Relaxed surfaces of HfZr3O8 (P-1)

Miller indices refer to the conventional cell with roughly a = 5.2 Å, b = 5.4 Å, c = 10.4 Å, alpha = 89.9°, beta = 89.9°, gamma = 80.2°. A slab's termination, or an adsorbate's site, needn't be the most stable one. Unless it was free, the lattice is the bulk crystal's, which may come from another functional.

A (11-2) slab (8 Hf, 64 O and 24 Zr atoms), relaxed in r2SCAN:
96
Lattice="6.7694 0 0 0.272 13.1416 0 0 0 26.9878" pbc="T T F"
O 6.72 2.508 7.51
O 3.458 9.073 7.5
O 0.466 9.942 7.947
O 1.714 0.146 8.047
O 3.726 3.383 7.961
O 5.188 6.702 8.065
Zr 1.713 2.4 8.4
Zr 5.219 8.981 8.39
O 5.057 11.095 8.446
O 1.559 4.527 8.462
O 5.405 0.339 8.612
O 2.183 6.911 8.646
Hf 3.563 5.32 8.685
Zr 0.314 11.896 8.656
Zr 5.336 2.408 8.926
Zr 2.082 8.98 8.926
Zr 0.225 6.026 8.952
Hf 3.753 12.599 8.963
O 5.53 4.581 9.477
O 2.29 11.155 9.461
O 3.329 1.446 9.655
O 6.84 8.019 9.655
O 0.506 2.245 10
O 4.022 8.845 9.993
O 3.321 5.066 10.645
O 6.837 11.637 10.63
O 0.519 5.781 11.038
O 4.04 12.342 11.019
O 5.089 2.628 11.244
O 1.818 9.199 11.242
Zr 5.288 4.832 11.59
Zr 2.033 11.406 11.577
O 1.583 0.315 11.754
Zr 3.557 1.265 11.797
O 5.116 6.891 11.753
Hf 0.302 7.831 11.79
Hf 0.273 1.888 11.997
Zr 3.788 8.461 11.991
O 2.22 2.802 12.086
O 5.757 9.377 12.079
Zr 2.032 4.831 12.275
Zr 5.553 11.401 12.271
O 5.535 0.478 12.578
O 2.271 7.049 12.579
O 6.822 3.913 12.775
O 3.569 10.496 12.785
O 0.71 11.245 13.139
O 3.963 4.665 13.151
O 3.361 0.89 13.849
O 6.878 7.47 13.836
O 0.502 1.639 14.203
O 4.019 8.223 14.212
O 1.8 5.087 14.409
O 5.305 11.657 14.41
Zr 5.288 0.735 14.717
Zr 2.039 7.304 14.712
O 5.084 2.759 14.909
O 1.851 9.333 14.902
Zr 0.283 3.675 14.997
Hf 3.798 10.247 14.991
Hf 3.769 4.305 15.198
O 5.724 5.245 15.235
Zr 0.514 10.871 15.191
O 2.488 11.82 15.233
Zr 2.038 0.729 15.41
Zr 5.553 7.304 15.398
O 2.253 2.937 15.746
O 5.751 9.508 15.744
O 3.552 6.354 15.95
O 0.303 12.935 15.969
O 0.75 7.069 16.342
O 4.003 0.498 16.358
O 6.818 3.291 16.995
O 3.565 9.891 16.988
O 4 4.116 17.332
O 0.742 10.689 17.333
O 1.78 0.98 17.526
O 5.31 7.555 17.511
Zr 3.846 6.11 18.036
Hf 0.59 12.678 18.025
Zr 1.989 3.156 18.062
Zr 5.504 9.727 18.061
Zr 3.757 0.24 18.331
O 1.888 5.224 18.342
Hf 0.508 6.815 18.302
O 5.435 11.796 18.376
O 5.784 1.04 18.542
O 2.512 7.609 18.526
Zr 5.622 3.154 18.597
Zr 2.358 9.736 18.588
O 5.653 5.433 18.923
O 2.357 11.99 18.941
O 3.605 2.193 19.041
O 0.345 8.753 19.027
O 0.613 3.062 19.487
O 4.121 9.628 19.478

A (010) slab (4 Hf, 32 O and 12 Zr atoms), relaxed in r2SCAN:
48
Lattice="5.144 0 0 -0.0143 10.4298 0 0 0 25.2754" pbc="T T F"
O 0.64 8.934 7.641
O 0.633 3.691 7.657
O 3.426 1.058 7.884
O 3.406 6.267 7.875
Zr 1.886 4.962 8.529
Zr 1.891 10.198 8.53
Zr 4.602 7.62 8.719
Hf 4.603 2.4 8.75
O 3.177 3.699 9.316
O 3.163 8.914 9.326
O 1.021 1.293 9.62
O 1.023 6.506 9.62
O 0.776 3.969 10.266
O 0.779 9.184 10.265
O 3.816 1.576 10.611
O 3.8 6.794 10.615
Hf 2.246 8.048 11.138
Zr 2.246 2.829 11.155
Zr 5.07 0.226 11.455
Zr 5.06 5.458 11.451
O 3.509 4.17 11.981
O 3.504 9.374 11.982
O 1.464 1.321 12.379
O 1.465 6.55 12.359
O 1.132 3.867 12.917
O 1.133 9.096 12.897
O 4.237 1.043 13.294
O 4.232 6.247 13.295
Zr 2.681 4.959 13.824
Zr 2.671 10.191 13.821
Hf 0.351 2.369 14.138
Zr 0.351 7.588 14.121
O 3.941 3.623 14.66
O 3.925 8.841 14.665
O 1.818 1.233 15.011
O 1.822 6.448 15.009
O 1.574 3.911 15.655
O 1.576 9.124 15.656
O 4.578 1.503 15.949
O 4.564 6.718 15.959
Hf 3.138 8.017 16.525
Zr 3.14 2.797 16.557
Zr 0.706 0.219 16.745
Zr 0.711 5.455 16.746
O 4.335 4.15 17.401
O 4.315 9.359 17.392
O 1.957 1.483 17.635
O 1.964 6.726 17.618

A (1-20) slab (10 Hf, 80 O and 30 Zr atoms), relaxed in r2SCAN:
120
Lattice="10.4298 0 0 -0.0195 12.3319 0 0 0 24.9096" pbc="T T F"
O 6.155 1.541 7.329
O 0.95 1.551 7.333
O 1.654 7.7 7.329
O 6.881 7.696 7.345
Hf 2.242 2.954 7.935
Zr 7.449 2.96 7.899
O 1.223 4.747 7.934
O 6.443 4.775 7.943
Zr 0.359 9.125 7.897
Zr 5.579 9.111 7.896
O 1.371 10.928 7.938
O 6.577 10.927 7.927
O 3.736 4.546 8.258
O 8.954 4.598 8.253
O 4.053 10.731 8.272
O 9.277 10.748 8.253
Zr 0.006 0.191 8.485
Zr 5.203 0.175 8.487
Zr 2.6 6.338 8.484
Hf 7.821 6.343 8.509
O 3.59 1.583 8.627
O 8.807 1.599 8.636
O 4.225 7.734 8.624
O 9.426 7.755 8.63
O 1.526 2.934 9.741
O 6.749 2.945 9.736
Zr 0.046 4.537 9.691
Zr 5.266 4.534 9.697
O 1.071 9.117 9.73
O 6.277 9.114 9.732
Hf 2.532 10.704 9.7
Zr 7.753 10.707 9.689
O 1.361 0.144 10.036
O 6.573 0.162 10.032
O 1.247 6.322 10.034
O 6.466 6.33 10.036
O 3.785 6.005 10.492
O 9.005 6.024 10.483
O 3.992 12.169 10.489
O 9.21 12.199 10.485
Zr 2.87 1.613 10.742
Hf 8.084 1.625 10.719
Zr 4.934 7.79 10.723
Zr 10.154 7.798 10.726
O 4.202 3.127 10.833
O 9.401 3.146 10.832
O 3.602 9.304 10.82
O 8.82 9.312 10.842
O 0.856 4.602 11.811
O 6.058 4.606 11.816
O 1.734 10.755 11.806
O 6.955 10.762 11.824
Hf 2.333 5.952 12.065
Zr 7.546 5.952 12.068
Zr 0.243 12.106 12.066
Zr 5.47 12.109 12.06
O 6.556 1.658 12.231
O 1.263 7.806 12.243
O 1.338 1.645 12.26
O 6.479 7.831 12.252
O 3.869 1.365 12.678
O 9.086 1.377 12.65
O 3.925 7.524 12.658
O 9.142 7.549 12.666
Zr 4.935 3.246 12.85
Zr 10.161 3.249 12.843
Zr 2.859 9.403 12.842
Hf 8.072 9.403 12.845
O 3.45 4.593 13.086
O 8.671 4.599 13.104
O 4.347 10.749 13.093
O 9.549 10.753 13.098
O 1.584 6.042 14.068
O 6.802 6.051 14.089
O 1.003 12.209 14.078
O 6.203 12.228 14.076
Hf 2.34 1.397 14.191
Zr 7.554 1.41 14.168
Zr 0.251 7.557 14.184
Zr 5.47 7.565 14.186
O 1.195 3.156 14.425
O 6.412 3.185 14.421
O 1.4 9.33 14.426
O 6.62 9.349 14.418
O 3.851 2.861 14.878
O 9.064 2.879 14.874
O 3.938 9.025 14.874
O 9.158 9.032 14.876
O 3.676 0.078 15.174
O 8.898 0.089 15.169
Zr 2.652 4.647 15.22
Hf 7.873 4.651 15.21
O 4.128 6.241 15.177
O 9.334 6.238 15.18
Zr 5.139 10.82 15.212
Zr 10.359 10.817 15.218
O 1.618 1.424 16.274
O 6.834 1.439 16.283
O 0.978 7.599 16.28
O 6.179 7.621 16.285
Zr 5.221 2.848 16.422
Zr 10.418 2.832 16.425
Hf 2.583 9.011 16.401
Zr 7.805 9.017 16.425
O 6.352 4.624 16.638
O 1.127 4.606 16.656
O 1.45 10.756 16.656
O 6.668 10.808 16.652
Zr 2.976 0.063 17.011
Hf 8.182 0.068 16.974
O 3.828 4.428 16.983
O 9.034 4.426 16.971
Zr 4.826 6.243 17.014
Zr 10.046 6.23 17.013
O 3.962 10.58 16.967
O 9.181 10.607 16.976
O 4.269 1.482 17.58
O 9.474 1.471 17.577
O 3.524 7.658 17.565
O 8.751 7.654 17.58

A (10-2) slab (6 Hf, 48 O and 18 Zr atoms), relaxed in r2SCAN:
72
Lattice="5.3216 0 0 1.6936 14.5619 0 0 0 24.5337" pbc="T T F"
O 5.388 0.743 7.65
O 2.583 0.823 7.598
O 6.238 8.014 7.646
O 3.437 8.092 7.594
O 3.734 5.104 7.725
O 4.536 12.347 7.739
O 1.127 4.479 7.905
O 1.921 11.791 7.916
Hf 1.249 2.414 7.994
Zr 2.099 9.704 7.967
Zr 2.192 6.344 8.09
Zr 3.03 13.624 8.09
O 4.941 2.72 9.135
O 5.77 10.01 9.117
Zr 3.917 0.908 9.198
Zr 4.767 8.193 9.195
Hf 5.619 12.052 9.349
Zr 4.776 4.773 9.352
O 2.294 2.322 9.607
O 3.133 9.604 9.598
O 6.049 6.45 9.673
O 6.878 13.725 9.667
O 3.365 6.538 9.798
O 4.218 13.815 9.787
O 3.581 4.343 11.139
O 4.436 11.616 11.129
O 0.947 4.283 11.214
O 1.778 11.554 11.204
O 3.885 1.302 11.313
O 4.739 8.597 11.302
Hf 2.144 6.024 11.486
Zr 2.989 13.305 11.486
Zr 2.192 2.593 11.675
Zr 3.04 9.875 11.672
O 1.217 0.796 11.812
O 2.082 8.073 11.802
O 5.787 6.287 12.722
O 6.617 13.571 12.732
Zr 4.812 4.49 12.859
Zr 5.658 11.77 12.862
Hf 4.86 1.059 13.048
Zr 5.709 8.34 13.048
O 3.119 5.781 13.221
O 3.959 13.048 13.232
O 0.735 2.8 13.32
O 1.598 10.091 13.33
O 3.423 2.74 13.395
O 4.262 10.028 13.405
O 3.64 0.545 14.736
O 4.481 7.83 14.746
O 0.956 0.633 14.861
O 4.711 4.761 14.926
O 1.82 7.92 14.867
O 5.565 12.041 14.936
Zr 2.229 2.31 15.181
Hf 3.079 9.593 15.185
Zr 3.087 6.175 15.336
Zr 3.931 13.452 15.339
O 2.063 4.363 15.398
O 2.928 11.635 15.417
Zr 4.812 0.739 16.444
Zr 5.668 8.021 16.444
Hf 5.755 4.669 16.54
O 0.556 2.604 16.629
O 1.455 9.854 16.617
Zr 6.599 11.941 16.567
O 3.271 1.979 16.809
O 4.162 9.298 16.795
O 1.616 6.34 16.884
O 4.421 6.26 16.935
O 2.461 13.631 16.888
O 5.261 13.553 16.94

A (212) slab (10 Hf, 80 O and 30 Zr atoms), relaxed in r2SCAN:
120
Lattice="11.0375 0 0 1.5896 11.5138 0 0 0 25.5238" pbc="T T F"
O 11.127 5.16 7.038
O 6.409 10.888 7.031
O 5.405 2.333 7.685
O 11.704 8.102 7.676
O 3.262 5.394 7.95
O 9.558 11.17 7.98
Zr 1.516 4.389 8.11
O 8.446 5.883 8.148
Zr 7.83 10.13 8.119
O 2.108 0.122 8.158
Zr 3.969 0.858 8.168
Hf 10.306 6.635 8.19
O 9.202 2.272 8.404
O 4.513 8.052 8.406
O 2.976 2.853 8.629
Zr 2.662 7.464 8.615
O 9.299 8.606 8.621
Hf 7.345 1.686 8.653
Zr 4.884 4.057 8.787
Zr 11.201 9.816 8.798
O 6.909 3.597 9.195
O 2.19 9.367 9.187
O 5.734 0.238 9.259
O 1.018 6.007 9.255
O 10.476 0.056 9.522
O 5.756 5.819 9.502
O 0.627 3.422 9.766
O 6.927 9.165 9.768
Zr 7.81 5.28 9.904
Zr 3.081 11.039 9.937
Zr 10.057 1.972 10.159
O 9.754 6.473 10.241
Hf 5.348 7.713 10.18
O 3.424 0.719 10.256
O 8.009 1.324 10.498
O 3.327 7.065 10.481
O 4.561 3.366 10.617
O 10.898 9.119 10.627
Hf 2.535 2.661 10.778
Zr 8.846 8.415 10.792
O 9.298 3.988 10.906
O 4.586 9.729 10.895
Zr 11.198 5.163 11.095
Zr 6.469 10.915 11.101
O 0.995 1.269 11.178
O 7.299 7.009 11.168
O 2.208 4.598 11.402
O 8.526 10.364 11.391
O 0.956 6.798 12.037
O 2.185 10.152 12.034
O 5.672 1.031 12.055
O 6.917 4.394 12.054
O 4.951 7.434 12.347
Zr 7.754 0.489 12.402
O 9.66 1.689 12.363
Zr 3.028 6.25 12.386
O 3.333 2.392 12.625
Zr 5.417 3.004 12.552
O 9.67 8.148 12.632
Hf 11.732 8.762 12.557
O 10.884 4.289 12.892
O 6.183 10.045 12.899
Hf 8.821 3.676 12.967
Zr 4.099 9.433 12.972
Zr 0.172 0.434 13.122
Zr 6.488 6.187 13.138
O 4.565 5.003 13.177
O 10.894 10.748 13.16
O 7.331 2.285 13.49
O 8.56 5.639 13.487
O 2.599 8.043 13.47
O 3.844 11.406 13.469
O 0.99 2.073 14.133
O 7.308 7.839 14.122
O 8.521 11.168 14.346
Zr 3.047 1.522 14.423
O 2.217 5.429 14.356
Zr 9.355 7.274 14.429
O 4.93 2.708 14.629
O 11.255 8.449 14.618
Zr 0.67 4.022 14.732
Hf 6.981 9.776 14.745
O 9.656 3.318 14.897
O 4.955 9.071 14.907
O 6.189 5.372 15.043
O 12.545 11.114 15.026
O 4.502 0.204 15.268
Hf 4.168 4.725 15.344
O 10.799 5.964 15.283
Zr 10.496 10.465 15.365
Zr 6.435 1.399 15.587
Zr 1.706 7.157 15.62
O 2.589 3.273 15.755
O 8.889 9.015 15.758
O 8.488 0.867 16.002
O 3.76 6.618 16.022
O 2.192 0.686 16.264
O 7.326 3.071 16.337
O 8.498 6.431 16.269
O 2.607 8.84 16.329
Zr 9.353 2.621 16.726
Zr 4.632 8.38 16.737
O 11.254 3.831 16.902
Zr 6.854 4.973 16.909
O 6.54 9.584 16.895
Hf 2.171 10.752 16.871
O 5.003 4.385 17.117
O 11.351 10.165 17.12
Hf 10.247 5.802 17.334
Zr 3.957 0.065 17.356
O 5.818 0.802 17.366
Zr 1.685 2.307 17.404
O 1.07 6.555 17.376
Zr 8 8.049 17.414
O 10.995 1.268 17.544
O 6.254 7.043 17.574
O 8.85 4.335 17.848
O 4.111 10.105 17.838
O 3.107 1.55 18.493
O 9.426 7.278 18.486

A (110) slab (6 Hf, 48 O and 18 Zr atoms), relaxed in r2SCAN:
72
Lattice="6.7694 0 0 -0.0025 10.4298 0 0 0 28.7644" pbc="T T F"
O 1.774 8.015 7.788
O 5.47 6.489 8.448
O 5.188 9.071 8.6
Zr 3.544 7.691 8.683
Hf 0.094 7.909 8.826
O 3.249 5.756 9.343
O 3.449 0.595 9.506
Zr 5.346 5.369 10.205
Zr 5.292 0.194 10.254
O 0.553 6.522 10.278
O 0.488 1.141 10.36
O 2.873 8.334 10.364
O 0.178 4.031 10.532
O 0.198 9.093 10.491
Zr 1.999 5.082 10.825
Zr 2.129 10.33 10.768
O 3.936 4.294 11.232
O 5.106 1.912 11.409
O 5.099 6.957 11.401
O 4.267 9.877 11.77
Hf 0.279 2.405 12.016
Zr 0.351 7.673 12.168
O 2.282 1.37 12.275
O 2.284 6.529 12.284
O 1.828 3.849 12.569
Hf 3.788 8.074 12.585
O 1.824 9.108 12.634
Zr 3.803 2.807 12.712
O 5.765 3.483 13.29
O 0.082 0.842 13.409
O 0.113 6.017 13.388
O 5.784 8.541 13.378
Zr 2.044 0.234 14.191
Zr 2.044 5.423 14.174
O 4.013 6.499 14.196
O 4.013 1.301 14.276
O 3.578 9.167 14.488
O 3.577 3.968 14.568
Zr 5.547 5.044 14.59
Zr 5.546 10.233 14.574
O 1.807 1.927 15.387
O 0.708 4.45 15.377
O 0.74 9.626 15.355
O 1.826 6.984 15.474
O 5.767 1.36 16.13
Zr 3.787 7.661 16.052
Hf 3.803 2.393 16.179
O 5.762 6.618 16.196
O 5.306 3.938 16.481
O 5.309 9.098 16.49
Zr 0.47 2.794 16.597
Hf 0.542 8.062 16.748
O 3.323 0.591 16.994
O 2.491 3.511 17.363
O 2.484 8.556 17.355
O 3.655 6.173 17.532
Zr 5.592 5.385 17.939
Zr 5.461 0.138 17.997
O 0.643 6.436 18.232
O 0.623 1.374 18.274
O 4.717 2.133 18.4
O 0.333 9.327 18.404
O 0.268 3.945 18.487
Zr 2.298 10.273 18.511
Zr 2.244 5.099 18.559
O 4.141 9.872 19.258
O 4.341 4.712 19.422
Hf 0.727 2.558 19.938
Zr 4.047 2.777 20.082
O 2.402 1.397 20.164
O 2.121 3.978 20.316
O 5.816 2.452 20.976

A (110) slab (10 Hf, 80 O and 30 Zr atoms), relaxed in r2SCAN:
120
Lattice="6.7694 0 0 -0.0025 10.4298 0 0 0 36.7432" pbc="T T F"
O 1.765 8.01 7.775
O 5.472 6.488 8.454
O 5.19 9.069 8.596
Zr 3.539 7.691 8.668
Hf 0.096 7.91 8.831
O 3.244 5.763 9.338
O 3.453 0.594 9.502
Zr 5.344 5.372 10.206
Zr 5.296 0.185 10.253
O 0.547 6.524 10.291
O 2.859 8.33 10.342
O 0.493 1.137 10.367
O 0.175 4.032 10.524
O 0.19 9.09 10.497
Zr 1.994 5.081 10.818
Zr 2.135 10.319 10.76
O 3.926 4.269 11.193
O 5.112 1.897 11.414
O 5.094 6.945 11.426
O 4.251 9.863 11.757
Hf 0.279 2.407 12.019
Zr 0.343 7.66 12.184
O 2.291 1.366 12.278
O 2.292 6.521 12.29
O 1.83 3.85 12.559
Hf 3.79 8.073 12.612
O 1.824 9.094 12.629
Zr 3.815 2.822 12.69
O 5.758 3.512 13.265
O 0.084 0.878 13.442
O 0.113 6.036 13.434
O 5.782 8.567 13.382
Zr 2.051 0.238 14.152
Zr 2.052 5.431 14.177
O 4.036 6.508 14.23
O 4.039 1.3 14.291
O 3.579 3.97 14.54
O 3.58 9.18 14.505
Zr 5.553 10.232 14.615
Zr 5.553 5.018 14.65
O 0.733 4.39 15.334
O 0.736 9.618 15.321
O 1.857 1.791 15.486
O 1.831 7.007 15.454
Hf 3.811 2.415 16.126
Zr 3.818 7.644 16.092
O 5.806 6.591 16.244
O 5.792 1.365 16.256
O 5.314 3.882 16.511
O 5.327 9.108 16.497
Hf 0.535 8.067 16.648
Zr 0.534 2.837 16.667
O 2.511 3.483 17.303
O 2.493 8.699 17.281
O 3.605 6.084 17.437
O 3.608 0.888 17.466
Zr 5.566 0.243 18.102
Zr 5.561 5.457 18.103
O 0.786 6.51 18.23
O 0.785 1.292 18.264
O 0.309 3.97 18.513
O 0.31 9.188 18.479
Zr 2.304 5.023 18.64
Zr 2.299 10.237 18.641
O 4.26 4.396 19.306
O 4.257 9.592 19.277
O 5.354 6.997 19.44
O 5.372 1.781 19.462
Hf 0.56 2.413 20.095
Zr 0.561 7.643 20.077
O 2.538 1.372 20.246
O 2.551 6.598 20.233
O 2.059 3.889 20.499
O 2.073 9.115 20.487
Hf 4.054 8.065 20.617
Zr 4.047 2.836 20.651
O 6.034 3.473 21.289
O 6.008 8.689 21.257
O 0.36 0.862 21.422
O 0.362 6.09 21.409
Zr 2.312 0.248 22.129
Zr 2.312 5.462 22.093
O 4.285 1.3 22.238
O 4.286 6.51 22.203
O 3.829 3.972 22.513
O 3.826 9.18 22.453
Zr 5.813 5.049 22.566
Zr 5.814 10.242 22.591
O 0.983 4.444 23.309
O 1.012 9.602 23.301
O 2.083 1.913 23.361
O 2.107 6.968 23.478
O 6.041 1.386 24.114
Hf 4.075 2.407 24.131
Zr 4.05 7.658 24.053
O 6.035 6.63 24.184
O 5.573 3.959 24.453
O 5.574 9.114 24.465
Zr 0.752 2.82 24.559
Hf 0.816 8.073 24.724
O 3.614 0.617 24.986
O 2.771 3.535 25.317
O 2.753 8.583 25.33
O 3.939 6.211 25.55
Zr 5.871 5.399 25.925
Zr 5.73 0.161 25.983
O 0.905 1.39 26.247
O 0.921 6.448 26.219
O 5.006 2.15 26.401
O 0.602 9.343 26.376
O 0.549 3.956 26.453
Zr 2.521 5.108 26.537
Zr 2.569 10.295 26.49
O 4.412 9.886 27.241
O 4.621 4.717 27.405
Hf 1 2.57 27.912
O 2.675 1.411 28.147
Zr 4.326 2.789 28.076
O 2.393 3.992 28.29
O 6.1 2.47 28.968
